Relaxed surfaces of AgSbO3 (Cmce)

Miller indices refer to the conventional cell with roughly a = 9.2 Å, b = 5.4 Å, c = 11.4 Å. A slab's termination, or an adsorbate's site, needn't be the most stable one. Unless it was free, the lattice is the bulk crystal's, which may come from another functional.

A (001) slab (4 Ag, 12 O and 4 Sb atoms), relaxed in r2SCAN:
20
Lattice="5.3392 0 0 -2.6371 4.6425 0 0 0 24.7439" pbc="T T F"
Ag 2.695 4.63 7.586
O 2.105 0.017 8.372
O -1.025 1.838 8.372
O 1.635 2.809 8.387
Sb 2.7 1.551 9.501
Sb 0.015 3.113 9.501
O 3.32 0.003 10.599
O 1.033 1.774 10.621
O -1.637 2.888 10.599
Ag 2.671 4.59 11.85
Ag 1.32 2.268 12.894
O 2.351 0.567 14.145
O -0.668 2.324 14.145
O 2.384 4.095 14.122
Sb 4.003 0.792 15.243
Sb -1.288 3.872 15.243
O 0.284 0.488 16.357
O 3.456 2.338 16.372
O 0.326 4.16 16.372
Ag 1.344 2.309 17.158
